Relaxed crystal structures

WS4 (P4/mcc), relaxed in r2SCAN+rVV10:
{"group": "P4/mcc", "cell": {"a": 5.523, "c": 5.951}, "sites": [["W", "2a", 0, 0, 0.25], ["S", "8m", 0.1278, 0.3407, 0]]}

WS4 (P-1), relaxed in r2SCAN+rVV10:
{"group": "P-1", "cell": {"a": 6.798, "b": 5.43, "c": 6.101, "alpha": 89.37, "beta": 104.86, "gamma": 110.88}, "sites": [["W", "2i", -0.0003, -0.0014, 0.2163], ["S", "2i", 0.316, 0.2304, 0.0892], ["S", "2i", 0.1304, 0.7027, 1.0377], ["S", "2i", 0.2934, 0.0471, 0.5844], ["S", "2i", 0.1853, 0.3536, 0.547]]}

NbS4 (P-1), relaxed in r2SCAN+rVV10:
{"group": "P-1", "cell": {"a": 7.079, "b": 5.392, "c": 6.28, "alpha": 89.44, "beta": 102.15, "gamma": 112.85}, "sites": [["Nb", "2i", -0.0002, -0.0007, 0.2318], ["S", "2i", 0.3181, 0.2114, 0.0742], ["S", "2i", 0.1913, 0.7951, 1.0467], ["S", "2i", 0.2966, 0.0895, 0.5697], ["S", "2i", 0.1837, 0.3874, 0.5389]]}

WS4 (P1), relaxed in r2SCAN+rVV10:
{"group": "P1", "cell": {"a": 6.333, "b": 5.485, "c": 13.497, "alpha": 91.76, "beta": 92.24, "gamma": 89.87}, "sites": [["W", "1a", 0, 0, 0], ["W", "1a", 0.4997, 0.0008, 0], ["W", "1a", 0.2508, 0.5, 0.0002], ["W", "1a", 0.75, 0.4999, 0.0003], ["S", "1a", 0.0104, 0.3423, 0.1162], ["S", "1a", 0.5102, 0.3422, 0.1166], ["S", "1a", 0.2602, 0.8421, 0.1161], ["S", "1a", 0.7588, 0.8424, 0.1156], ["S", "1a", -0.009, 0.3255, 0.8842], ["S", "1a", 0.4911, 0.3251, 0.8838], ["S", "1a", 0.2407, 0.8242, 0.8841], ["S", "1a", 0.7397, 0.8242, 0.8843], ["S", "1a", 0.2778, 0.2634, 0.5206], ["S", "1a", 0.9408, 0.9902, 0.6642], ["S", "1a", 0.6999, 0.6696, 0.4807], ["S", "1a", -0.015, 0.01, 0.3361], ["S", "1a", 0.257, 0.036, 0.6373], ["S", "1a", 0.8579, 0.6443, 0.6161], ["S", "1a", 0.9061, 0.6567, 0.3674], ["S", "1a", 0.2899, 0.0661, 0.389]]}

WS4 (P-1), relaxed in r2SCAN+rVV10:
{"group": "P-1", "cell": {"a": 6.333, "b": 5.486, "c": 50.782, "alpha": 92.96, "beta": 87.76, "gamma": 90.08}, "sites": [["W", "2i", 0.9808, 0.1961, 0.0617], ["W", "2i", 0.4808, 0.1961, 0.0617], ["W", "2i", 0.2308, 0.6961, 0.0617], ["W", "2i", 0.7308, 0.6961, 0.0617], ["W", "2i", 0.9422, 0.9214, 0.1851], ["W", "2i", 0.4419, 0.9219, 0.185], ["W", "2i", 0.1924, 0.4215, 0.185], ["W", "2i", 0.6921, 0.4214, 0.185], ["S", "2i", 0.9905, 0.848, 0.0308], ["S", "2i", 0.4905, 0.848, 0.0308], ["S", "2i", 0.2405, 0.348, 0.0308], ["S", "2i", 0.7405, 0.348, 0.0308], ["S", "2i", 0.9712, 0.8775, 0.0925], ["S", "2i", 0.4712, 0.8775, 0.0925], ["S", "2i", 0.2212, 0.3775, 0.0925], ["S", "2i", 0.7212, 0.3775, 0.0925], ["S", "2i", 0.9518, 0.2401, 0.1542], ["S", "2i", 0.4518, 0.2405, 0.1541], ["S", "2i", 0.2015, 0.74, 0.1542], ["S", "2i", 0.7018, 0.7401, 0.1541], ["S", "2i", 0.9328, 0.2695, 0.2159], ["S", "2i", 0.4325, 0.2695, 0.216], ["S", "2i", 0.1829, 0.7694, 0.2159], ["S", "2i", 0.6815, 0.7699, 0.2157], ["S", "2i", 0.1973, 0.0485, 0.3269], ["S", "2i", 0.8586, 0.7148, 0.3627], ["S", "2i", 0.5749, 0.5397, 0.3108], ["S", "2i", 0.8771, 0.9207, 0.2772], ["S", "2i", 0.1708, 0.7509, 0.3497], ["S", "2i", 0.7354, 0.4191, 0.3421], ["S", "2i", 0.7784, 0.5624, 0.2787], ["S", "2i", 0.1867, 0.934, 0.2878], ["S", "2i", 0.9786, -0.0033, 0.4353], ["S", "2i", 0.2972, 0.2695, 0.3919], ["S", "2i", 0.547, 0.5521, 0.4416], ["S", "2i", 0.2351, 0.2711, 0.4852], ["S", "2i", -0.0139, 0.2256, 0.4045], ["S", "2i", 0.3981, 0.6023, 0.4071], ["S", "2i", 0.334, 0.6064, 0.473], ["S", "2i", 0.943, 0.2045, 0.4699]]}

WS4 (C2), relaxed in r2SCAN+rVV10:
{"group": "C2", "cell": {"a": 10.954, "b": 12.676, "c": 27.667, "beta": 89.28}, "sites": [["W", "4c", 0.9205, 0.1703, 0.387], ["W", "4c", 0.9202, 0.4201, 0.3868], ["W", "4c", 0.9202, 0.67, 0.3868], ["W", "4c", 0.9202, 0.92, 0.3869], ["W", "4c", 0.1702, 0.0451, 0.3868], ["W", "4c", 0.1703, 0.2952, 0.387], ["W", "4c", 0.1702, 0.5451, 0.3869], ["W", "4c", 0.1704, 0.7947, 0.387], ["S", "4c", 0.0889, 0.1706, 0.3305], ["S", "4c", 0.089, 0.42, 0.3302], ["S", "4c", 0.0888, 0.6701, 0.3302], ["S", "4c", 0.089, 0.9193, 0.3307], ["S", "4c", 0.3386, 0.0451, 0.3301], ["S", "4c", 0.3385, 0.2949, 0.3303], ["S", "4c", 0.3389, 0.5455, 0.3305], ["S", "4c", 0.3387, 0.7949, 0.3303], ["S", "4c", 0.0854, 0.17, 0.4435], ["S", "4c", 0.0851, 0.4202, 0.4434], ["S", "4c", 0.085, 0.6699, 0.4435], ["S", "4c", 0.0852, 0.92, 0.4435], ["S", "4c", 0.3351, 0.045, 0.4433], ["S", "4c", 0.3353, 0.295, 0.4435], ["S", "4c", 0.3352, 0.5451, 0.4434], ["S", "4c", 0.3354, 0.7952, 0.4435], ["S", "4c", 0.7347, 0.8082, 0.8444], ["S", "4c", 0.7695, 0.6491, 0.8438], ["S", "4c", 0.593, 0.8383, 0.892], ["S", "4c", 0.9103, 0.6174, 0.8901], ["S", "4c", 0.6654, 0.8867, 0.9565], ["S", "4c", 0.8369, 0.5669, 0.9548], ["S", "4c", 0.6658, 0.7616, 0.0037], ["S", "4c", 0.8354, 0.6905, 0.0029], ["S", "4c", 0.0153, 0.8951, 0.935], ["S", "4c", 0.9871, 0.0553, 0.9357], ["S", "4c", 0.1575, 0.8592, 0.8884], ["S", "4c", 0.8464, 0.0927, 0.8902], ["S", "4c", 0.0854, 0.8151, 0.8232], ["S", "4c", 0.9208, 0.1416, 0.8254], ["S", "4c", 0.0895, 0.9442, 0.7785], ["S", "4c", 0.9207, 0.0158, 0.7788]]}

WS4 (Ama2), relaxed in r2SCAN+rVV10:
{"group": "Ama2", "cell": {"a": 6.259, "b": 13.625, "c": 6.882}, "sites": [["W", "4b", 0.25, 0.0557, 0], ["S", "4a", 0, 0, 0.7853], ["S", "4b", 0.25, 0.2124, -0.0269], ["S", "4b", 0.25, 0.0617, 0.3481], ["S", "4b", 0.25, 0.9246, 0.2352]]}

WS4 (Pc), relaxed in r2SCAN+rVV10:
{"group": "Pc", "cell": {"a": 6.632, "b": 6.709, "c": 14.819, "beta": 122.52}, "sites": [["W", "2a", 0, -0.0603, 0], ["W", "2a", 0.2566, 0.3525, 0.0692], ["S", "2a", 0.1237, 0.3433, 0.5977], ["S", "2a", 0.0543, 0.1639, 0.1311], ["S", "2a", 0.1964, 0.4342, 0.9052], ["S", "2a", 0.4124, 0.0201, 1.0416], ["S", "2a", 0.6305, 0.3704, 0.1897], ["S", "2a", 0.6292, -0.101, 0.881], ["S", "2a", 0.8943, 0.3042, 0.8845], ["S", "2a", 1.1584, -0.1034, 0.8959]]}

NbS4 (P-1), no spin, relaxed in r2SCAN+rVV10:
{"group": "P-1", "cell": {"a": 6.666, "b": 5.774, "c": 49.824, "alpha": 93.58, "beta": 86.31, "gamma": 90.18}, "sites": [["Nb", "2i", 0.9698, 0.2071, 0.062], ["Nb", "2i", 0.4698, 0.2071, 0.062], ["Nb", "2i", 0.2197, 0.6915, 0.062], ["Nb", "2i", 0.7198, 0.6915, 0.062], ["Nb", "2i", 0.9115, 0.9376, 0.186], ["Nb", "2i", 0.4112, 0.9378, 0.1861], ["Nb", "2i", 0.1615, 0.4219, 0.1862], ["Nb", "2i", 0.6614, 0.4221, 0.1862], ["S", "2i", 0.9849, 0.8516, 0.0311], ["S", "2i", 0.4849, 0.8516, 0.0311], ["S", "2i", 0.2353, 0.3472, 0.0303], ["S", "2i", 0.7353, 0.3472, 0.0303], ["S", "2i", 0.9552, 0.8846, 0.0929], ["S", "2i", 0.4552, 0.8846, 0.0929], ["S", "2i", 0.2048, 0.3815, 0.0938], ["S", "2i", 0.7048, 0.3815, 0.0938], ["S", "2i", 0.9265, 0.2483, 0.1544], ["S", "2i", 0.4263, 0.2484, 0.1545], ["S", "2i", 0.1759, 0.744, 0.1553], ["S", "2i", 0.6757, 0.7444, 0.1552], ["S", "2i", 0.896, 0.2808, 0.218], ["S", "2i", 0.3961, 0.2818, 0.2181], ["S", "2i", 0.1461, 0.7776, 0.2171], ["S", "2i", 0.6457, 0.7783, 0.2168], ["S", "2i", 0.1568, 0.0012, 0.3288], ["S", "2i", 0.854, 0.6549, 0.3649], ["S", "2i", 0.559, 0.5361, 0.314], ["S", "2i", 0.833, 0.9229, 0.2805], ["S", "2i", 0.1446, 0.7026, 0.3493], ["S", "2i", 0.7321, 0.3921, 0.3413], ["S", "2i", 0.7308, 0.585, 0.2792], ["S", "2i", 0.1316, 0.9183, 0.2885], ["S", "2i", 0.997, -0.0176, 0.4375], ["S", "2i", 0.2963, 0.2331, 0.3914], ["S", "2i", 0.5338, 0.5241, 0.4403], ["S", "2i", 0.2345, 0.2709, 0.4866], ["S", "2i", 0.0012, 0.1821, 0.4047], ["S", "2i", 0.3844, 0.5566, 0.4059], ["S", "2i", 0.333, 0.5845, 0.4731], ["S", "2i", 0.9587, 0.2012, 0.4715]]}

WS4 (P21), relaxed in r2SCAN+rVV10:
{"group": "P2_1", "cell": {"a": 6.334, "b": 5.486, "c": 12.756, "beta": 92.11}, "sites": [["W", "2a", 0.1248, -0.0009, 0.0001], ["W", "2a", 0.3745, 0.5, 0.9992], ["S", "2a", 0.115, 0.6665, 0.8767], ["S", "2a", 0.1341, 0.6653, 0.1226], ["S", "2a", 0.1614, 0.2239, 0.4415], ["S", "2a", 0.2296, 0.2087, 0.6049], ["S", "2a", 0.2874, 0.9232, 0.3781], ["S", "2a", 0.3663, 0.165, 0.8775], ["S", "2a", 0.3834, 0.1681, 0.1222], ["S", "2a", 0.3911, 0.5148, 0.6406]]}
